Relaxed surfaces of RbTbS2 (R-3m)

Miller indices refer to the conventional cell with roughly a = 4.1 Å, c = 22.9 Å. A slab's termination, or an adsorbate's site, needn't be the most stable one. Unless it was free, the lattice is the bulk crystal's, which may come from another functional.

A (10-14) slab (5 Rb, 10 S and 5 Tb atoms), relaxed in r2SCAN:
20
Lattice="4.0792 0 0 0 8.9911 0 0 0 28.3921" pbc="T T F"
Rb 2.04 3.38 7.886
S 0 6.084 7.979
S 0 0.746 8.395
Tb 2.04 7.818 8.415
S 2.04 7.919 11.049
Tb 0 0.851 11.168
Rb 0 5.26 11.175
S 2.04 2.69 11.392
S 0 0.777 13.952
Tb 2.04 2.645 14.196
Rb 2.04 7.14 14.196
S 0 4.512 14.44
S 2.04 2.6 17
Rb 0 0.03 17.217
Tb 0 4.438 17.224
S 2.04 6.362 17.344
S 0 4.543 19.997
Tb 2.04 6.463 19.977
S 0 8.197 20.413
Rb 2.04 1.91 20.506

A (10-17) slab (12 Rb, 24 S and 12 Tb atoms), relaxed in r2SCAN:
48
Lattice="8.1584 0 0 -2.0396 11.2516 0 0 0 30.3273" pbc="T T F"
Rb 6.12 10.779 7.871
S -0.019 8.645 8.908
S 4.098 8.644 8.907
Tb 2.037 6.871 9.415
S 0.011 5.038 9.475
S 4.068 5.06 9.492
Tb 6.121 6.832 9.474
Rb 2.082 2.588 10.259
Rb 6.075 2.583 10.25
S 0 0.154 11.174
S 4.079 0.149 11.267
Tb 0.014 9.563 11.514
Tb 4.065 9.561 11.511
S 2.038 7.676 11.924
S 6.12 7.68 11.965
Rb 0.006 5.152 12.803
Rb 4.073 5.162 12.814
S 2.041 2.723 13.69
S 6.117 2.721 13.667
Tb -0.001 0.864 13.934
Tb 4.08 0.851 13.947
S -0.012 10.243 14.209
S 4.091 10.242 14.207
Rb 2.038 7.762 15.153
Rb 6.121 7.766 15.175
S 0.012 5.285 16.119
S 4.068 5.287 16.12
Tb 2.041 3.413 16.393
Tb 6.118 3.425 16.38
S -0.001 1.554 16.638
S 4.081 1.556 16.66
Rb -0.006 10.376 17.525
Rb 4.085 10.366 17.513
S 2.039 7.848 18.362
S 6.121 7.852 18.404
Tb -0.014 5.965 18.814
Tb 4.094 5.967 18.817
S 6.119 4.128 19.06
S 2.04 4.123 19.153
Rb -0.042 1.689 20.068
Rb 4.123 1.693 20.077
S 4.091 10.469 20.835
Tb 2.037 8.696 20.853
Tb 6.121 8.657 20.913
S -0.011 10.49 20.852
S 0.019 6.883 21.42
S 4.06 6.884 21.421
Rb 2.039 4.749 22.456

A (0001) slab (4 Rb, 8 S and 4 Tb atoms), relaxed in r2SCAN:
16
Lattice="4.0792 0 0 0 7.0653 0 0 0 31.2171" pbc="T T F"
Rb 0 0.02 8.299
S 0 2.345 10.316
S 2.04 5.897 10.286
Tb 2.04 1.198 11.801
Tb 0 4.685 11.758
S 2.04 3.549 13.255
S 0 7.045 13.262
Rb 0 2.352 15.612
Rb 2.04 5.891 15.605
S 2.04 1.198 17.956
S 0 4.694 17.962
Tb 0 7.045 19.416
Tb 2.04 3.558 19.459
S 0 2.346 20.931
S 2.04 5.898 20.901
Rb 2.04 1.158 22.918

A (10-11) slab (8 Rb, 16 S and 8 Tb atoms), relaxed in r2SCAN:
32
Lattice="8.0125 0 0 2.0767 7.8896 0 0 0 29.8666" pbc="T T F"
Rb 2.433 7.813 7.676
S 3.048 1.274 8.738
S 4.076 5.29 8.749
Tb 4.819 2.961 9.846
Tb 5.908 6.872 9.887
S 6.094 0.523 10.552
S 7.055 4.45 10.636
Rb 0.977 1.905 11.276
Rb 1.981 5.751 11.278
S 3.921 3.174 12.322
S 4.965 7.142 12.335
Tb 5.081 0.774 13.188
Tb 6.094 4.721 13.2
S 7.141 2.34 14.131
S 8.191 6.279 14.105
Rb 2.078 3.666 14.938
Rb 3.114 7.621 14.928
S 3.987 1.059 15.736
S 5.013 5.009 15.762
Tb 6.047 2.624 16.678
Tb 7.111 6.567 16.667
S 7.206 0.225 17.545
S 8.239 4.146 17.532
Rb 2.138 1.494 18.591
Rb 3.211 5.537 18.589
S 6.149 6.838 19.23
S 5.033 2.875 19.314
Tb 6.308 0.437 20.021
Tb 7.296 4.416 19.98
S 8.08 2.124 21.129
S 9.128 5.998 21.117
Rb 2.759 3.475 22.191
